Relaxed structures: Fm-3m Au(110) on Fm-3m Rb2O(110)

8 cells of Au(110) on 3 of Rb2O(110), with [001] along [1-1-2]; the film is strained by −0.1% and −0.1% in the plane and +0.3% along its normal. The learned potential PET-MAD placed the film on the substrate, for up to three pairs of terminations. DFT then relaxed up to 6 Å on each side of the interface, with the rest of the substrate held and the rest of the film rigid, and the same atoms of each slab alone.

The interface (Au64O24Rb48), relaxed in r2SCAN+rVV10:
136
Lattice="4.7417 6.7058 0 -9.4834 6.7058 0 0 0 43.2" pbc="T T F"
Rb 0.004 1.752 6.681
Rb -4.745 4.96 6.682
Rb -0.004 4.96 6.682
Rb -4.737 8.457 6.681
Rb 0.004 8.457 6.681
Rb -4.745 11.666 6.682
O -2.38 3.351 7.045
O 2.362 3.351 7.045
O -2.38 10.057 7.045
O -4.747 6.706 8.994
O -0.006 6.706 8.994
O 4.736 6.706 8.994
Rb -7.115 5.045 9.177
Rb -2.374 5.045 9.177
Rb 2.368 5.045 9.177
Rb -7.112 8.366 9.181
Rb -2.371 8.366 9.181
Rb 2.371 8.366 9.181
Rb 0 1.676 11.556
O -2.371 3.353 11.556
O 2.371 3.353 11.556
Rb -4.742 5.029 11.556
Rb 0 5.029 11.556
Rb -4.742 8.382 11.556
Rb 0 8.382 11.556
O -2.371 10.059 11.556
Rb -4.742 11.735 11.556
O 0 0 13.926
Rb -2.371 1.676 13.926
Rb -7.113 5.029 13.926
Rb -2.371 5.029 13.926
Rb 2.371 5.029 13.926
O -4.742 6.706 13.926
O 0 6.706 13.926
Rb -7.113 8.382 13.926
Rb -2.371 8.382 13.926
Rb 0 1.676 16.297
O -2.371 3.353 16.297
O 2.371 3.353 16.297
Rb -4.742 5.029 16.297
Rb 0 5.029 16.297
Rb -4.742 8.382 16.297
Rb 0 8.382 16.297
O -2.371 10.059 16.297
Rb -4.742 11.735 16.297
O 0 0 18.668
Rb -2.371 1.676 18.668
Rb -7.113 5.029 18.668
Rb -2.371 5.029 18.668
Rb 2.371 5.029 18.668
O -4.742 6.706 18.668
O 0 6.706 18.668
Rb -7.113 8.382 18.668
Rb -2.371 8.382 18.668
O 2.297 3.367 20.859
Rb -4.734 5.034 20.873
O -2.285 10.102 20.945
O -2.421 3.282 21.025
Rb -0.061 4.951 21.04
Rb -4.656 11.701 20.951
Rb -0.014 1.613 21.199
Rb -0.048 8.362 21.186
Rb -4.725 8.426 21.285
Rb 2.498 4.309 23.248
O -4.761 6.483 23.153
Rb -2.585 4.745 23.425
Rb -2.125 11.373 23.444
O -4.833 13.106 23.366
O 0.027 5.991 23.685
Rb 2.18 7.592 24.179
Rb 1.049 1.769 24.925
Au -4.838 7.311 24.97
Rb -1.578 7.945 25.102
Au -4.69 12.179 25.189
Au -0.02 5.009 25.511
Au -4.538 9.702 26.393
Au -4.374 4.63 26.48
Au -2.024 3.142 26.576
Au 2.588 4.706 26.633
Au -6.721 6.188 26.664
Au -1.868 5.652 27.698
Au -4.214 7.248 27.674
Au 2.812 7.287 27.734
Au 0.422 8.812 27.734
Au -2.008 10.334 27.666
Au 0.353 3.756 27.878
Au -6.756 8.76 27.855
Au -4.363 12.197 27.871
Au 0.467 6.379 29.215
Au -1.888 8.004 29.181
Au 0.438 1.266 29.261
Au -4.277 4.691 29.336
Au -4.268 9.654 29.327
Au -1.932 2.967 29.418
Au 2.8 4.654 29.388
Au -6.661 6.308 29.421
Au -1.876 5.527 30.71
Au -4.237 7.172 30.71
Au 2.824 7.153 30.746
Au 0.432 8.835 30.733
Au -1.898 10.479 30.726
Au 0.459 3.813 30.751
Au -6.651 8.841 30.769
Au -4.29 12.187 30.755
Au 0.466 1.291 32.227
Au -1.905 2.967 32.227
Au -4.275 4.644 32.227
Au 2.837 4.644 32.227
Au -6.646 6.32 32.227
Au 0.466 6.32 32.227
Au -1.905 7.997 32.227
Au -4.275 9.673 32.227
Au 0.466 3.802 33.646
Au -1.904 5.479 33.646
Au -4.275 7.155 33.646
Au 2.837 7.155 33.646
Au -6.646 8.832 33.646
Au 0.466 8.832 33.646
Au -1.904 10.508 33.646
Au -4.275 12.184 33.646
Au 0.468 1.285 35.229
Au -1.903 2.962 35.229
Au -4.274 4.638 35.229
Au 2.839 4.638 35.229
Au -6.644 6.314 35.229
Au 0.468 6.314 35.229
Au -1.903 7.991 35.229
Au -4.274 9.667 35.229
Au 0.471 3.799 36.494
Au -1.9 5.476 36.494
Au -4.271 7.152 36.494
Au 2.842 7.152 36.494
Au -6.641 8.828 36.494
Au 0.471 8.828 36.494
Au -1.9 10.505 36.494
Au -4.271 12.181 36.494

The strained slab of Fm-3m Au(110) alone (Au64), relaxed in r2SCAN+rVV10:
64
Lattice="4.7417 6.7058 0 -9.4834 6.7058 0 0 0 23.04" pbc="T T F"
Au 0.477 1.301 6.509
Au -1.894 2.977 6.509
Au -4.264 4.654 6.509
Au 2.848 4.654 6.509
Au -6.635 6.33 6.509
Au 0.477 6.33 6.509
Au -1.894 8.007 6.509
Au -4.264 9.683 6.509
Au 0.475 3.817 7.777
Au -1.896 5.493 7.777
Au -4.267 7.17 7.777
Au 2.845 7.17 7.777
Au -6.638 8.846 7.777
Au 0.475 8.846 7.777
Au -1.896 10.523 7.777
Au -4.267 12.199 7.777
Au 0.473 1.303 9.356
Au -1.898 2.979 9.356
Au -4.269 4.656 9.356
Au 2.843 4.656 9.356
Au -6.64 6.332 9.356
Au 0.472 6.332 9.356
Au -1.898 8.008 9.356
Au -4.269 9.685 9.356
Au 0.472 3.818 10.774
Au -1.899 5.495 10.774
Au -4.269 7.171 10.774
Au 2.843 7.171 10.774
Au -6.64 8.848 10.774
Au 0.472 8.848 10.774
Au -1.899 10.524 10.774
Au -4.269 12.2 10.774
Au 0.472 1.304 12.264
Au -1.899 2.98 12.264
Au -4.27 4.657 12.264
Au 2.843 4.657 12.264
Au -6.641 6.333 12.264
Au 0.472 6.333 12.264
Au -1.899 8.009 12.264
Au -4.27 9.686 12.264
Au 0.472 3.815 13.684
Au -1.899 5.492 13.684
Au -4.27 7.168 13.684
Au 2.843 7.168 13.684
Au -6.641 8.844 13.684
Au 0.472 8.844 13.684
Au -1.899 10.521 13.684
Au -4.27 12.197 13.684
Au 0.474 1.298 15.266
Au -1.897 2.974 15.266
Au -4.268 4.651 15.266
Au 2.845 4.651 15.266
Au -6.639 6.327 15.266
Au 0.474 6.327 15.266
Au -1.897 8.004 15.266
Au -4.268 9.68 15.266
Au 0.477 3.812 16.531
Au -1.894 5.488 16.531
Au -4.265 7.165 16.531
Au 2.848 7.165 16.531
Au -6.636 8.841 16.531
Au 0.477 8.841 16.531
Au -1.894 10.518 16.531
Au -4.265 12.194 16.531
